Relaxed point defects in LaRuSb2 (P4/nmm)

Each is one defect in a periodic cell, named by the atoms that it adds and removes. Nearby atoms may have rearranged, and its site needn't be the most stable one. Unless it was free, the lattice is the bulk crystal's, which may come from another functional.

One Ru vacancy (La12Ru11Sb24), relaxed in r2SCAN+rVV10:
47
Lattice="-4.4279 8.8558 0 0 -4.4279 -10.2101 -13.2837 0 0" pbc="T T T"
Ru -12.235 -1.054 -10.191
Ru -14.395 1.139 -10.163
Ru -9.958 1.075 -10.163
Ru -12.119 3.268 -10.19
Sb -9.96 -1.232 -8.979
Sb -14.394 3.444 -8.976
Sb -14.424 -1.113 -8.807
Sb -5.505 -1.109 -8.813
Sb -9.93 3.327 -8.807
Sb -5.562 3.324 -8.812
La -12.184 -3.323 -7.692
La -7.741 -3.322 -7.69
La -3.32 -3.321 -7.671
La -12.177 1.106 -7.726
La -7.766 1.085 -7.704
La -3.303 1.128 -7.695
Sb -12.163 -1.1 -5.114
Sb -7.758 -1.101 -5.107
Sb -3.326 -1.109 -5.1
Sb -14.386 1.11 -5.107
Sb -9.963 1.102 -5.107
Sb -5.539 1.108 -5.107
Sb -12.185 3.31 -5.113
Sb -7.745 3.315 -5.106
Sb -3.315 3.328 -5.103
Sb -14.391 5.54 -5.093
Sb -9.969 5.529 -5.09
Sb -5.525 5.535 -5.093
La -5.554 -1.082 -2.512
La -1.086 -1.083 -2.51
La -14.37 3.296 -2.507
La -9.961 3.317 -2.521
La -5.556 3.299 -2.507
La -14.394 7.752 -2.514
Sb -3.321 1.106 -1.391
Sb -12.176 5.535 -1.407
Sb -3.314 5.514 -1.403
Sb -7.756 5.556 -1.404
Sb -12.051 1.112 -1.225
Sb -7.876 1.102 -1.224
Ru -5.562 1.107 -0.04
Ru -1.08 1.108 -0.041
Ru -3.32 3.315 -0.016
Ru -7.693 3.369 0.001
Ru -5.535 5.535 -0.005
Ru -16.66 7.7 0
Ru -7.749 7.754 -0.013
